Relaxed surfaces of ZrIrSn (P-62m)

Miller indices refer to the conventional cell with roughly a = 7.3 Å, c = 3.7 Å. A slab's termination, or an adsorbate's site, needn't be the most stable one. Unless it was free, the lattice is the bulk crystal's, which may come from another functional.

A (10-10) slab (6 Ir, 6 Sn and 6 Zr atoms), relaxed in r2SCAN:
18
Lattice="3.7454 0 0 0 7.3139 0 0 0 26.3454" pbc="T T F"
Zr 0 5.661 7.758
Sn 1.873 0.939 7.981
Ir 1.873 3.711 8.112
Zr 0 2.88 9.946
Ir 0 0.031 9.97
Sn 1.873 5.433 10.145
Sn 1.873 1 11.65
Ir 1.873 3.653 12.139
Zr 0 5.949 12.6
Zr 0 2.292 13.746
Ir 1.873 7.31 14.206
Sn 1.873 4.657 14.695
Sn 1.873 1.776 16.201
Ir 0 3.688 16.375
Zr 0 6.537 16.4
Ir 1.873 0.054 18.233
Sn 1.873 4.596 18.364
Zr 0 2.004 18.588

A (21-31) slab (18 Ir, 18 Sn and 18 Zr atoms), relaxed in r2SCAN with the first 22 atoms held:
54
Lattice="8.2171 0 0 0.1594 10.4681 0 0 0 27.4392" pbc="T T F"
Ir 3.414 5.308 11.534
Sn 3.401 8.01 11.468
Ir 1.013 9.24 11.871
Sn 6.002 5.928 12.005
Sn 1.694 3.314 12.138
Zr 0.839 6.358 12.332
Zr 4.702 3.267 13.13
Zr 7.957 1.14 13.175
Ir 7.523 4.031 13.215
Sn 4.949 0.196 13.485
Ir 5.122 7.963 13.552
Ir 2.561 1.426 13.888
Sn 7.71 8.582 14.023
Sn 3.401 5.968 14.155
Zr 2.546 9.013 14.349
Zr 6.409 5.921 15.147
Zr 1.447 3.794 15.192
Ir 1.013 6.685 15.232
Sn 6.656 2.85 15.502
Ir 6.669 0.149 15.569
Ir 4.268 4.08 15.905
Sn 1.04 0.769 16.04
Ir 8.317 10.248 7.808
Sn 2.511 0.612 7.868
Sn 6.567 8.317 7.909
Zr 5.618 0.753 8.669
Sn 1.732 5.408 9.136
Zr 1.333 8.501 9.223
Ir 4.241 9.216 9.205
Zr 4.773 6.439 9.272
Ir 1.818 2.679 9.594
Sn 4.45 3.431 9.745
Ir 7.556 6.661 9.962
Sn 0.086 0.799 10.182
Zr 7.492 3.861 10.344
Zr 3.128 0.663 11.046
Zr 6.44 8.953 11.131
Ir 5.93 1.567 11.254
Sn 5.115 8.664 16.093
Zr 4.071 1.257 16.327
Zr 3.1 6.576 17.168
Zr 8.177 8.554 17.193
Ir 2.807 9.424 17.316
Ir 0.2 2.89 17.566
Ir 5.887 6.64 17.713
Sn 0.21 5.568 17.785
Zr 5.696 3.936 18.146
Sn 2.724 3.545 18.297
Sn 6.606 0.98 18.412
Ir 3.982 1.142 18.876
Zr 1.352 0.713 18.968
Zr 4.967 8.922 18.971
Ir 7.886 9.321 19.563
Sn 2.043 8.057 19.679

A (21-31) slab (18 Ir, 18 Sn and 18 Zr atoms), relaxed in r2SCAN with the first 21 atoms held:
54
Lattice="8.2171 0 0 0.1594 10.4681 0 0 0 27.2973" pbc="T T F"
Sn 1.04 8.434 11.402
Sn 4.949 5.819 11.534
Zr 4.094 8.864 11.729
Zr 7.957 5.773 12.527
Zr 2.995 3.645 12.571
Ir 2.561 6.536 12.612
Ir 0 0 12.948
Sn 8.204 2.702 12.882
Ir 5.816 3.932 13.284
Sn 2.588 0.62 13.419
Sn 6.656 8.473 13.552
Zr 5.642 1.05 13.746
Zr 1.447 8.427 14.544
Zr 4.702 6.3 14.588
Ir 4.268 9.191 14.629
Sn 1.694 5.356 14.899
Ir 1.707 2.654 14.965
Ir 7.523 6.586 15.301
Sn 4.295 3.274 15.436
Sn 8.204 0.66 15.569
Zr 7.349 3.704 15.763
Sn 1.841 0.813 7.529
Sn 5.004 7.858 8.512
Zr 8.045 8.988 8.733
Zr 4.572 0.448 8.782
Ir 7.641 1.115 8.757
Ir 4.962 5.159 9.055
Sn 7.676 5.799 9.085
Sn 3.196 3.214 9.314
Ir 2.686 9.208 9.412
Zr 2.475 6.301 9.766
Zr 6.335 3.196 10.377
Zr 1.351 1.085 10.605
Ir 0.893 3.994 10.684
Sn 6.511 0.065 10.947
Ir 6.639 7.807 10.929
Ir 4.177 1.384 11.296
Zr 3.088 0.61 16.635
Zr 6.239 9.081 16.688
Ir 5.824 1.434 16.771
Sn 3.326 7.957 16.864
Ir 3.418 5.326 16.961
Ir 0.842 9.019 17.233
Zr 0.675 6.327 17.627
Sn 5.909 5.971 17.682
Sn 1.732 3.444 17.858
Ir 7.342 3.785 18.283
Zr 4.753 3.17 18.428
Zr 8.137 1.077 18.459
Ir 5.09 8.281 18.796
Ir 2.658 1.271 19.123
Sn 5.242 0.367 19.421
Zr 2.45 9.248 19.371
Sn 7.68 8.595 19.693

A (21-30) slab (15 Ir, 15 Sn and 15 Zr atoms), relaxed in r2SCAN with the first 15 atoms held:
45
Lattice="3.7454 0 0 0 19.3508 0 0 0 26.1722" pbc="T T F"
Zr 0 6.364 11.043
Sn 1.873 12.808 11.01
Ir 0 0 11.49
Ir 1.873 15.204 12.288
Zr 0 2.734 12.437
Sn 1.873 8.384 12.608
Ir 1.873 11.058 13.086
Sn 1.873 5.07 13.246
Sn 1.873 0.368 13.404
Zr 0 13.275 13.437
Zr 0 17.164 13.384
Ir 0 6.911 13.884
Ir 1.873 2.764 14.682
Zr 0 9.645 14.831
Sn 1.873 15.295 15.002
Ir 1.873 1.294 7.748
Sn 1.873 13.98 7.734
Zr 0 8.253 8.091
Sn 1.873 10.667 8.145
Sn 1.873 5.792 8.421
Ir 1.873 16.591 8.458
Zr 0 18.801 8.624
Zr 0 3.254 8.682
Ir 0 12.488 9.103
Ir 1.873 8.307 9.907
Zr 0 15.239 9.975
Sn 1.873 1.48 10.321
Ir 1.873 4.151 10.667
Sn 1.873 17.529 10.907
Zr 0 10.3 10.95
Ir 1.873 17.928 15.503
Sn 1.873 11.965 15.632
Sn 1.873 7.388 15.711
Zr 0 4.734 15.845
Zr 0 0.865 15.898
Ir 0 13.779 16.212
Zr 0 16.542 17.077
Ir 1.873 9.7 17.231
Sn 1.873 2.954 17.679
Ir 1.873 5.637 17.65
Zr 0 7.771 17.998
Zr 0 11.49 17.994
Sn 1.873 18.65 18.239
Ir 0 1.163 18.326
Sn 1.873 14.146 18.288

A (11-20) slab (9 Ir, 9 Sn and 9 Zr atoms), relaxed in r2SCAN with the first 9 atoms held:
27
Lattice="3.7454 0 0 0 12.668 0 0 0 25.2368" pbc="T T F"
Sn 1.873 4.646 11.157
Sn 1.873 8.022 11.157
Ir 1.873 2.111 12.131
Ir 0 6.334 12.131
Ir 1.873 10.557 12.131
Zr 0 0 12.895
Zr 0 3.828 13.578
Zr 0 8.84 13.578
Sn 1.873 6.334 14.08
Sn 1.873 1.748 7.4
Sn 1.873 10.921 7.4
Ir 0 0 8.428
Ir 1.873 4.206 8.575
Ir 1.873 8.462 8.575
Zr 0 6.334 9.197
Zr 0 2.583 9.809
Zr 0 10.085 9.809
Sn 1.873 0 10.361
Sn 1.873 1.682 14.796
Sn 1.873 10.986 14.796
Ir 0 0 15.719
Ir 1.873 4.209 15.924
Ir 1.873 8.459 15.924
Zr 0 6.334 16.425
Zr 0 2.593 17.02
Zr 0 10.075 17.02
Sn 1.873 0 17.856

A (31-40) slab (18 Ir, 18 Sn and 18 Zr atoms), relaxed in r2SCAN with the first 21 atoms held:
54
Lattice="3.7454 0 0 0 26.3706 0 0 0 27.2727" pbc="T T F"
Zr 0 20.497 11.395
Ir 1.873 3.043 11.832
Sn 1.873 12.308 11.95
Ir 0 14.2 12.418
Sn 1.873 7.64 12.533
Zr 0 5.094 12.746
Sn 1.873 22.65 12.77
Ir 1.873 25.356 13.003
Zr 0 17.008 13.113
Zr 0 1.226 13.151
Ir 1.873 10.143 13.589
Sn 1.873 19.408 13.706
Ir 0 21.299 14.174
Sn 1.873 14.74 14.29
Sn 1.873 3.38 14.527
Zr 0 12.193 14.502
Ir 1.873 6.086 14.76
Zr 0 8.326 14.908
Zr 0 24.108 14.869
Ir 1.873 17.242 15.346
Sn 1.873 0.137 15.463
Sn 1.873 1.379 7.457
Ir 1.873 4.056 7.936
Zr 0 6.009 8.027
Sn 1.873 24.375 8.343
Sn 1.873 8.461 8.889
Ir 0 26.332 8.892
Zr 0 2.82 9.604
Ir 1.873 11.12 9.629
Zr 0 13.138 9.78
Ir 1.873 22.367 10.173
Sn 1.873 5.25 10.3
Ir 0 7.122 10.634
Sn 1.873 0.498 10.736
Sn 1.873 15.571 10.723
Zr 0 24.251 10.923
Zr 0 9.867 11.249
Ir 1.873 18.23 11.414
Ir 0 2.002 15.966
Zr 0 19.05 16.078
Sn 1.873 10.492 16.271
Sn 1.873 21.673 16.346
Zr 0 15.302 16.547
Zr 0 4.761 16.681
Ir 1.873 13.222 16.671
Ir 1.873 24.356 16.933
Sn 1.873 7.29 17.118
Ir 0 9.118 17.627
Zr 0 26.173 17.772
Sn 1.873 2.412 18.124
Zr 0 11.965 18.168
Ir 1.873 5.158 18.67
Zr 0 7.032 19.457
Sn 1.873 9.69 19.687

A (31-40) slab (27 Ir, 27 Sn and 27 Zr atoms), relaxed in r2SCAN with the first 25 atoms held:
81
Lattice="3.7454 0 0 0 26.3706 0 0 0 32.5429" pbc="T T F"
Ir 0 21.299 14.174
Sn 1.873 14.74 14.29
Sn 1.873 3.38 14.527
Zr 0 12.193 14.502
Ir 1.873 6.086 14.76
Zr 0 8.326 14.908
Zr 0 24.108 14.869
Ir 1.873 17.242 15.346
Sn 1.873 0.137 15.463
Ir 0 2.029 15.931
Sn 1.873 21.84 16.047
Sn 1.873 10.479 16.284
Zr 0 19.293 16.259
Ir 1.873 13.185 16.517
Zr 0 4.837 16.626
Zr 0 15.426 16.665
Ir 1.873 24.342 17.102
Sn 1.873 7.237 17.22
Ir 0 9.128 17.688
Sn 1.873 2.569 17.803
Zr 0 0.022 18.016
Sn 1.873 17.579 18.04
Ir 1.873 20.285 18.273
Zr 0 11.937 18.383
Zr 0 22.525 18.422
Sn 1.873 1.349 7.484
Ir 1.873 4.027 7.997
Zr 0 5.972 8.091
Sn 1.873 24.318 8.355
Sn 1.873 8.444 8.932
Ir 0 26.279 8.894
Zr 0 2.768 9.653
Ir 1.873 11.116 9.696
Zr 0 13.106 9.804
Ir 1.873 22.324 10.195
Sn 1.873 5.204 10.376
Sn 1.873 15.563 10.638
Sn 1.873 0.428 10.734
Ir 0 7.097 10.663
Zr 0 24.191 10.94
Zr 0 9.878 11.277
Ir 1.873 18.238 11.372
Zr 0 20.437 11.385
Ir 1.873 2.945 11.843
Sn 1.873 12.327 12.058
Ir 0 14.215 12.372
Sn 1.873 7.671 12.519
Sn 1.873 22.618 12.817
Zr 0 5.142 12.852
Zr 0 17.003 12.935
Ir 1.873 25.314 13.007
Zr 0 1.196 13.13
Ir 1.873 10.137 13.601
Sn 1.873 19.404 13.741
Ir 1.873 5.096 18.849
Sn 1.873 14.343 18.978
Ir 0 16.222 19.467
Sn 1.873 9.659 19.572
Zr 0 7.092 19.762
Sn 1.873 24.671 19.825
Ir 1.873 0.995 20
Zr 0 3.262 20.11
Zr 0 18.965 20.184
Ir 1.873 12.197 20.743
Sn 1.873 21.502 20.652
Ir 0 23.322 21.249
Zr 0 14.008 21.384
Sn 1.873 5.425 21.532
Sn 1.873 16.619 21.619
Zr 0 10.291 21.826
Ir 1.873 8.152 21.933
Zr 0 26.08 21.942
Ir 1.873 19.339 22.178
Sn 1.873 2.233 22.346
Ir 0 4.052 22.865
Zr 0 21.15 23.004
Zr 0 6.909 23.419
Sn 1.873 23.744 23.401
Ir 1.873 0.117 23.927
Zr 0 1.983 24.699
Sn 1.873 4.631 24.928

A (30-31) slab (36 Ir, 36 Sn and 36 Zr atoms), relaxed in r2SCAN with the first 40 atoms held:
108
Lattice="13.4069 0 0 -3.99 14.0731 0 0 0 26.0354" pbc="T T F"
Ir 6.278 1.78 11.178
Zr 5.489 4.564 11.178
Ir 4.283 8.816 11.178
Zr 3.494 11.6 11.178
Zr 0.355 6.199 11.522
Zr -1.64 13.236 11.522
Sn 3.645 2.046 11.729
Sn 1.65 9.083 11.729
Sn 8.379 0.35 12.098
Ir 2.714 4.57 12.098
Ir 10.986 6.916 12.098
Sn 6.384 7.387 12.098
Ir 0.719 11.607 12.098
Ir 8.992 13.952 12.098
Sn 11.518 4.278 12.467
Sn 9.523 11.315 12.467
Zr 0.727 2.504 12.674
Zr -1.268 9.54 12.674
Ir 9.417 2.67 13.018
Zr 8.628 5.453 13.018
Ir 7.422 9.706 13.018
Zr 6.633 12.49 13.018
Zr 5.489 0.052 13.361
Zr 3.494 7.089 13.361
Sn 6.784 2.936 13.568
Sn 4.789 9.973 13.568
Ir 2.714 0.769 13.937
Sn 11.518 1.24 13.937
Ir 5.853 5.46 13.937
Ir 0.719 7.806 13.937
Sn 9.523 8.277 13.937
Ir 3.858 12.497 13.937
Sn 1.25 5.168 14.307
Sn -0.745 12.205 14.307
Zr 3.866 3.394 14.513
Zr 1.871 10.43 14.513
Ir -0.851 3.56 14.857
Zr -1.64 6.343 14.857
Ir -2.846 10.596 14.857
Zr -3.635 13.38 14.857
Sn 10.593 0.233 7.664
Ir 9.226 14.034 7.83
Sn 8.979 7.341 7.908
Zr 12.315 2.89 8.019
Zr 7.757 4.523 8.03
Zr 5.596 11.438 8.138
Sn 0.03 5.68 8.292
Sn -1.889 12.669 8.334
Sn 5.286 2.427 8.48
Sn 3.179 9.387 8.466
Ir 9.797 2.769 8.558
Ir 7.851 9.751 8.646
Ir 5.179 5.154 8.78
Ir 3.047 12.111 8.788
Zr 7.928 0.683 9.043
Zr 5.967 7.846 9.092
Ir 3.088 0.976 9.374
Ir 0.995 7.948 9.408
Zr 2.495 3.742 9.457
Zr 0.403 10.729 9.496
Zr 8.595 12.404 9.642
Sn -1.625 8.194 9.664
Zr 10.538 5.328 9.752
Sn 0.567 1.19 9.944
Sn 3.243 6.573 10.039
Sn 1.223 13.591 10.091
Ir 7.831 6.032 10.193
Ir 5.866 13.091 10.208
Ir -0.166 3.746 10.34
Ir -2.327 10.79 10.3
Sn 8.337 3.388 10.706
Sn 6.374 10.452 10.735
Zr 10.978 1.548 10.785
Zr 9.044 8.637 10.808
Zr 6.619 7.942 15.208
Zr 8.692 0.889 15.262
Sn 9.954 3.86 15.331
Sn 7.925 10.896 15.301
Ir 5.59 1.564 15.683
Ir 8.997 6.375 15.844
Ir 3.777 8.743 15.769
Ir 7.028 13.427 15.863
Sn 1.257 2.234 15.978
Sn -0.802 9.17 15.997
Sn 2.316 13.081 16.096
Zr 7.051 4.342 16.268
Sn 4.527 6.162 16.388
Zr 5.025 11.441 16.375
Zr 1.513 7.278 16.489
Zr 3.33 0.147 16.59
Ir 2.444 4.574 16.621
Ir 0.287 11.538 16.642
Zr 11.734 1.8 16.979
Zr 9.614 8.883 16.957
Ir -3.544 14.069 17.239
Ir -1.757 6.961 17.277
Ir 6.988 9.524 17.37
Ir 9.061 2.561 17.475
Sn -0.227 4.714 17.458
Sn -2.296 11.627 17.621
Sn 4.425 3.105 17.738
Sn 2.425 10.128 17.71
Zr 8.057 12.088 17.934
Zr 6.851 1.331 18.005
Zr 9.801 5.138 18.021
Sn 7.287 6.877 18.113
Ir 3.654 12.488 18.209
Sn 9.743 0.009 18.402

A (30-31) slab (36 Ir, 36 Sn and 36 Zr atoms), relaxed in r2SCAN with the first 40 atoms held:
108
Lattice="7.3139 0 0 0 25.7971 0 0 0 26.0354" pbc="T T F"
Ir 0 6.525 11.178
Zr 4.421 6.525 11.178
Zr 0.764 19.424 11.178
Ir 3.657 19.424 11.178
Zr 1.447 2.032 11.522
Zr 5.104 14.931 11.522
Sn 6.34 4.065 11.729
Sn 2.683 16.964 11.729
Ir 3.657 3.857 12.098
Sn 1.949 8.157 12.098
Ir 3.657 12.456 12.098
Ir 0 16.756 12.098
Sn 5.606 21.055 12.098
Ir 0 25.355 12.098
Sn 6.34 12.248 12.467
Sn 2.683 25.147 12.467
Zr 5.104 1.383 12.674
Zr 1.447 14.281 12.674
Ir 0 9.788 13.018
Zr 4.421 9.788 13.018
Zr 0.764 22.687 13.018
Ir 3.657 22.687 13.018
Zr 1.447 5.295 13.361
Zr 5.104 18.194 13.361
Sn 6.34 7.328 13.568
Sn 2.683 20.227 13.568
Ir 0 2.82 13.937
Ir 3.657 7.12 13.937
Sn 1.949 11.42 13.937
Ir 3.657 15.719 13.937
Ir 0 20.019 13.937
Sn 5.606 24.318 13.937
Sn 2.683 2.612 14.307
Sn 6.34 15.511 14.307
Zr 5.104 4.645 14.513
Zr 1.447 17.544 14.513
Zr 0.764 0.152 14.857
Ir 3.657 0.152 14.857
Ir 0 13.051 14.857
Zr 4.421 13.051 14.857
Sn 6.292 23.145 7.644
Ir 0.002 25.578 7.828
Sn 2.754 10.619 7.915
Zr 1.456 21.443 8.045
Zr 4.278 25.542 7.974
Zr 5.197 8.656 8.083
Sn 1.918 1.722 8.211
Sn 5.515 14.464 8.408
Sn 6.399 5.706 8.454
Sn 2.776 18.55 8.492
Ir 3.661 23.088 8.561
Ir 0.099 10.236 8.67
Ir 3.764 6.462 8.774
Ir 0.121 19.181 8.795
Zr 5.098 20.714 9.035
Zr 1.382 7.881 9.082
Ir 7.237 3.24 9.385
Ir 3.567 16.036 9.406
Zr 4.381 3.368 9.46
Zr 0.749 16.23 9.519
Sn 2.641 13.565 9.654
Zr 1.335 24.508 9.655
Zr 5.055 11.609 9.798
Sn 6.334 0.871 9.934
Sn 1.904 4.933 10.038
Sn 5.527 17.777 10.064
Ir 3.656 9.16 10.188
Ir 7.281 22.044 10.165
Ir 3.659 0.78 10.303
Ir 7.281 13.632 10.311
Sn 6.319 8.969 10.743
Sn 2.655 21.863 10.709
Zr 1.495 11.04 10.825
Zr 5.19 23.868 10.778
Zr 5.152 21.435 15.211
Zr 1.533 8.607 15.257
Sn 6.312 10.612 15.327
Sn 2.662 23.506 15.293
Ir 0.002 5.898 15.732
Ir 3.624 18.843 15.724
Ir 7.312 23.315 15.847
Ir 3.625 10.43 15.871
Sn 5.561 1.745 15.998
Sn 1.87 14.697 15.972
Sn 2.677 5.807 16.102
Zr 1.398 20.866 16.237
Zr 4.992 7.967 16.381
Sn 6.298 18.91 16.381
Zr 4.406 16.245 16.516
Zr 0.724 3.31 16.575
Ir 7.224 16.439 16.629
Ir 3.58 3.438 16.65
Zr 1.441 11.761 17
Zr 5.039 24.594 16.954
Ir 3.778 13.294 17.24
Ir 0.107 0.215 17.262
Ir 3.756 22.239 17.365
Ir 0.004 9.387 17.474
Sn 6.433 13.925 17.544
Sn 2.742 0.972 17.582
Sn 1.858 18.011 17.627
Sn 5.575 4.955 17.824
Zr 5.113 11.032 17.99
Zr 1.54 23.818 17.952
Zr 0.621 6.933 18.061
Sn 6.411 21.856 18.121
Ir 3.659 6.897 18.208
Sn 2.635 9.33 18.391
